Relaxed point defects in Cs2CdTe2 (Ibam)

Each is one defect in a periodic cell, named by the atoms that it adds and removes. Nearby atoms may have rearranged, and its site needn't be the most stable one. Unless it was free, the lattice is the bulk crystal's, which may come from another functional.

Li in place of one Cd atom (Cd9Cs20LiTe20, charge +1), relaxed in r2SCAN+rVV10:
50
Lattice="-3.954 7.6704 11.0971 3.954 7.6704 -11.0971 -11.8619 7.6704 -3.699" pbc="T T T"
Li -7.909 16.002 -12.959
Te -7.043 13.592 -11.802
Cd -8.134 15.432 -9.42
Te -6.343 16.78 -7.619
Te -9.364 13.726 -7.493
Te -5.495 9.236 -7.414
Te 2.306 9.445 -7.395
Cs -9.281 9.89 -7.419
Cs -1.477 9.894 -7.394
Cs -5.384 13.067 -7.399
Cs -10.485 17.558 -7.391
Cd -7.864 15.339 -5.636
Cd -3.955 7.678 -5.547
Cs -10.449 13.228 -3.768
Te -9.324 16.984 -3.786
Cs -5.346 17.52 -3.768
Te -5.342 6.03 -3.672
Te -2.414 9.241 -3.686
Te -10.216 9.446 -3.713
Cs -6.429 9.897 -3.706
Cs -2.528 13.063 -3.708
Te -6.353 13.76 -3.742
Cs -1.425 5.388 -3.649
Cd -7.876 15.365 -1.909
Cd -3.928 7.7 -1.817
Cs -9.313 9.969 -0.062
Te -9.418 13.781 -0.066
Cs -10.518 17.455 -0.07
Cs -6.449 5.437 -0.01
Te -5.5 9.251 0.019
Cs -5.425 13.103 0.008
Te -6.371 16.928 -0.023
Cs -2.559 2.3 0.054
Te -2.45 6.107 0.064
Cs -1.343 9.782 0.061
Te -0.843 13.58 0.725
Cd -7.934 15.369 1.815
Cd -3.987 7.698 1.905
Te -5.507 6.086 3.735
Cs -10.442 13.06 3.651
Te -6.527 13.697 3.674
Cs -1.418 5.554 3.763
Te -2.543 9.316 3.784
Cs -6.525 9.845 3.764
Te -14.365 13.726 3.792
Cs -2.846 13.19 3.866
Cd -4 7.666 5.629
Cs -12.973 13.192 7.23
Te -5.526 9.105 7.609
Cd -3.727 7.772 9.405

Li in place of one Cd atom (Cd9Cs20LiTe20, atomic moments summing to 0.5 μB), relaxed in r2SCAN+rVV10:
50
Lattice="-3.954 7.6704 11.0971 3.954 7.6704 -11.0971 -11.8619 7.6704 -3.699" pbc="T T T"
Li -7.91 15.339 -12.903
Te -6.408 13.722 -11.089
Cd -7.906 15.345 -9.308
Te -5.468 9.246 -7.407
Te 2.452 9.289 -7.391
Cs -9.329 9.9 -7.396
Cs -1.389 9.878 -7.395
Cs -5.367 13.124 -7.407
Te -9.42 13.767 -7.416
Te -6.396 16.929 -7.416
Cs -10.445 17.567 -7.402
Cd -3.958 7.661 -5.553
Cd -7.906 15.345 -5.558
Cs -1.397 5.464 -3.698
Te -5.479 6.068 -3.707
Te -10.362 9.281 -3.696
Te -2.454 9.263 -3.706
Cs -6.518 9.874 -3.714
Cs -10.451 13.137 -3.711
Cs -2.543 13.14 -3.695
Te -6.396 13.748 -3.704
Te -9.409 16.943 -3.697
Cs -5.356 17.542 -3.694
Cs -9.361 20.83 -3.656
Cd -3.965 7.662 -1.855
Cd -7.909 15.333 -1.848
Cs -2.512 2.182 0.046
Cs -6.519 5.451 0.007
Te -2.452 6.066 -0.007
Te -5.486 9.248 -0.009
Cs -9.341 9.845 -0.037
Cs -1.406 9.874 -0.013
Cs -5.344 13.121 -0.012
Te -9.412 13.725 0.002
Te -1.5 13.731 -0.007
Te -6.378 16.92 0.004
Cs -10.455 17.538 0.001
Cd -3.957 7.669 1.847
Cd -7.899 15.325 1.844
Cs -1.418 5.468 3.709
Te -5.473 6.083 3.703
Te -2.454 9.275 3.693
Cs -6.507 9.874 3.694
Cs -10.474 13.123 3.697
Cs -2.511 13.158 3.658
Te -6.385 13.741 3.702
Te -14.313 13.767 3.717
Cd -3.957 7.68 5.557
Te -5.458 9.273 7.412
Cd -3.958 7.682 9.306

Li in place of one Cd atom (Cd23Cs48LiTe48, charge -1), relaxed in r2SCAN+rVV10:
120
Lattice="11.8619 -7.6704 -11.0971 -11.8619 -7.6704 -11.0971 7.9079 15.3408 -7.3981" pbc="T T T"
Li 7.908 0.014 -27.742
Cs 5.431 -2.143 -25.963
Cs 10.39 2.153 -25.961
Te 6.387 1.636 -25.875
Cd 7.908 0.005 -24.125
Cd 3.955 -7.664 -24.046
Cs 1.406 -9.914 -22.198
Te 2.443 -6.065 -22.193
Cs 6.507 -5.433 -22.207
Cs 2.583 -2.193 -22.208
Te 6.396 -1.591 -22.199
Te 1.506 1.603 -22.19
Te 9.421 1.596 -22.197
Cs 5.377 2.2 -22.233
Cs 13.242 2.197 -22.211
Cd 7.909 0.001 -20.367
Cd 3.954 -7.67 -20.346
Cd -0.003 0 -20.343
Cs -1.401 -9.913 -18.496
Te 2.45 -9.274 -18.497
Te -2.445 -6.06 -18.498
Te 5.466 -6.065 -18.494
Cs 1.402 -5.471 -18.499
Cs 9.319 -5.463 -18.477
Cs -2.557 -2.197 -18.493
Cs 5.366 -2.197 -18.518
Te 1.511 -1.606 -18.495
Te 9.416 -1.6 -18.491
Te -1.506 1.605 -18.492
Te 6.398 1.603 -18.496
Te 14.298 1.599 -18.504
Cs 2.552 2.209 -18.499
Cs 10.453 2.206 -18.521
Cs 6.501 5.459 -18.503
Cs 14.465 5.479 -18.497
Te 18.245 6.049 -18.511
Te 2.439 6.068 -18.496
Te 10.342 6.079 -18.494
Cs -1.48 5.523 -18.424
Cd 7.91 0.003 -16.652
Cd -3.952 -7.669 -16.646
Cd 3.952 -7.669 -16.645
Cd -0.003 0.001 -16.644
Cd 3.946 7.667 -16.646
Cd 11.868 7.675 -16.644
Cs -6.532 -9.864 -14.783
Cs 1.404 -9.901 -14.81
Te -2.44 -9.259 -14.792
Te 5.457 -9.271 -14.794
Te -5.461 -6.061 -14.799
Te 2.436 -6.068 -14.797
Te 10.35 -6.069 -14.792
Cs -1.403 -5.468 -14.795
Cs 6.534 -5.471 -14.782
Cs -5.363 -2.196 -14.795
Cs 2.555 -2.207 -14.795
Cs 10.461 -2.227 -14.79
Te -1.51 -1.606 -14.793
Te 6.391 -1.592 -14.797
Te 14.308 -1.592 -14.803
Te -6.404 1.615 -14.798
Te 1.521 1.589 -14.794
Te 9.422 1.604 -14.797
Cs 5.356 2.21 -14.804
Cs 13.276 2.214 -14.803
Cs -2.552 2.253 -14.792
Cs 1.346 5.478 -14.795
Cs 9.313 5.47 -14.797
Te -2.435 6.046 -14.778
Te 5.473 6.067 -14.8
Te 13.371 6.07 -14.795
Te 2.443 9.273 -14.8
Te 10.343 9.27 -14.792
Cs 6.502 9.883 -14.793
Cs 14.465 9.865 -14.79
Cd 3.953 7.668 -12.955
Cd -3.96 -7.666 -12.942
Cd 3.954 -7.668 -12.944
Cd -0.001 -0.002 -12.943
Cd 7.909 0.003 -12.948
Cd 11.862 7.674 -12.946
Te -2.436 -6.073 -11.094
Te 5.463 -6.062 -11.097
Te -10.338 -6.038 -11.115
Cs -6.559 -5.472 -11.099
Cs 1.404 -5.464 -11.093
Cs -2.55 -2.207 -11.085
Cs 5.365 -2.209 -11.095
Te -6.384 -1.586 -11.099
Te 1.519 -1.604 -11.094
Te 9.411 -1.602 -11.1
Te -1.507 1.595 -11.092
Te 6.394 1.605 -11.097
Cs 2.546 2.206 -11.091
Cs 10.465 2.201 -11.1
Cs -1.424 5.477 -11.136
Cs 6.505 5.468 -11.098
Te 2.452 6.066 -11.097
Te 10.348 6.068 -11.096
Te 5.472 9.264 -11.107
Cs 9.312 9.905 -11.082
Cs 9.381 -5.517 -11.029
Cd 3.958 7.676 -9.251
Cd 0.003 -0.002 -9.239
Cd 7.91 0 -9.247
Cs -5.356 -2.207 -7.391
Cs 2.543 -2.202 -7.37
Te -1.507 -1.598 -7.395
Te 6.388 -1.59 -7.397
Te 1.512 1.6 -7.396
Cs 5.344 2.206 -7.391
Cs 1.395 5.465 -7.4
Te 5.467 6.071 -7.4
Cs 6.503 9.926 -7.401
Cd 3.957 7.681 -5.554
Cd -0.001 0.004 -5.522
Cs -2.532 -2.193 -3.656
Te 1.509 -1.594 -3.694
Cs 2.53 2.199 -3.659
Cd -0.002 0.005 -1.767
